Relaxed crystal structures

Cs3Sb2Cl9 (P-3m1), relaxed in r2SCAN:
{"group": "P-3m1", "cell": {"a": 7.65, "c": 9.342}, "sites": [["Cs", "1a", 0, 0, 0], ["Cs", "2d", "1/3", "2/3", 0.3315], ["Sb", "2d", "1/3", "2/3", 0.8132], ["Cl", "3e", 0.5, 0, 0], ["Cl", "6i", 0.1755, 0.8245, 0.6648]]}

Cs3Sb2F9 (P-3m1), relaxed in r2SCAN+rVV10:
{"group": "P-3m1", "cell": {"a": 6.805, "c": 7.892}, "sites": [["Cs", "1a", 0, 0, 0], ["Cs", "2d", "1/3", "2/3", 0.3422], ["Sb", "2d", "1/3", "2/3", 0.8365], ["F", "3e", 0.5, 0, 0], ["F", "6i", 0.1957, 0.8043, 0.6813]]}

Fr3Sb2Cl9 (R3m), relaxed in r2SCAN+rVV10:
{"group": "R3m", "cell": {"a": 7.492, "c": 27.978}, "sites": [["Fr", "3a", 0, 0, 0.216], ["Fr", "3a", 0, 0, 0.4361], ["Fr", "3a", 0, 0, 0.6588], ["Sb", "3a", 0, 0, 0.0555], ["Sb", "3a", 0, 0, 0.9259], ["Cl", "9b", 0.1732, 0.8268, -0.0091], ["Cl", "9b", 0.8391, 0.1609, 0.1045], ["Cl", "9b", 0.8345, 0.1655, 0.8797]]}

Cs3P2Br9 (R3m), relaxed in r2SCAN+rVV10:
{"group": "R3m", "cell": {"a": 7.524, "c": 28.05}, "sites": [["Cs", "3a", 0, 0, 0.225], ["Cs", "3a", 0, 0, 0.4397], ["Cs", "3a", 0, 0, 0.6659], ["P", "3a", 0, 0, 0.0635], ["P", "3a", 0, 0, 0.9347], ["Br", "9b", 0.1656, 0.8344, -0.0013], ["Br", "9b", 0.8437, 0.1563, 0.1093], ["Br", "9b", 0.8411, 0.1589, 0.8899]]}

K3As2F9 (R32), relaxed in r2SCAN+rVV10:
{"group": "R32", "cell": {"a": 7.664, "c": 15.373}, "sites": [["K", "9d", 0.603, 0, 0], ["As", "6c", 0, 0, 0.1081], ["F", "9d", 0.2645, 0, 0], ["F", "18f", 0.1323, 0.2181, 0.174]]}

K3As2F9 (P321), relaxed in r2SCAN+rVV10:
{"group": "P321", "cell": {"a": 6.568, "c": 6.783}, "sites": [["K", "1a", 0, 0, 0], ["K", "2d", "1/3", "2/3", 0.3246], ["As", "2d", "1/3", "2/3", 0.8423], ["F", "3e", 0.3812, 0, 0], ["F", "6g", 0.2974, 0.4274, 0.6819]]}

K3Sb2Cl9 (P321), relaxed in r2SCAN+rVV10:
{"group": "P321", "cell": {"a": 7.365, "c": 9.174}, "sites": [["K", "1a", 0, 0, 0], ["K", "2d", "1/3", "2/3", 0.3569], ["Sb", "2d", "1/3", "2/3", 0.8165], ["Cl", "3e", 0.4174, 0, 0], ["Cl", "6g", 0.2249, 0.3453, 0.6644]]}

Fr3Sb2Cl9 (P-6m2), relaxed in r2SCAN+rVV10:
{"group": "P-6m2", "cell": {"a": 7.468, "c": 10.262}, "sites": [["Fr", "1e", "2/3", "1/3", 0], ["Fr", "2h", "1/3", "2/3", 0.2811], ["Sb", "2g", 0, 0, 0.1824], ["Cl", "3j", 0.1735, 0.8265, 0], ["Cl", "6n", 0.8371, 0.1629, 0.3106]]}

K3N2F9 (R32), relaxed in r2SCAN+rVV10:
{"group": "R32", "cell": {"a": 7.408, "c": 16.225}, "sites": [["K", "9d", 0.6588, 0, 0], ["N", "6c", 0, 0, 0.1271], ["F", "9d", 0.3254, 0, 0], ["F", "18f", 0.1151, 0.1913, 0.1654]]}
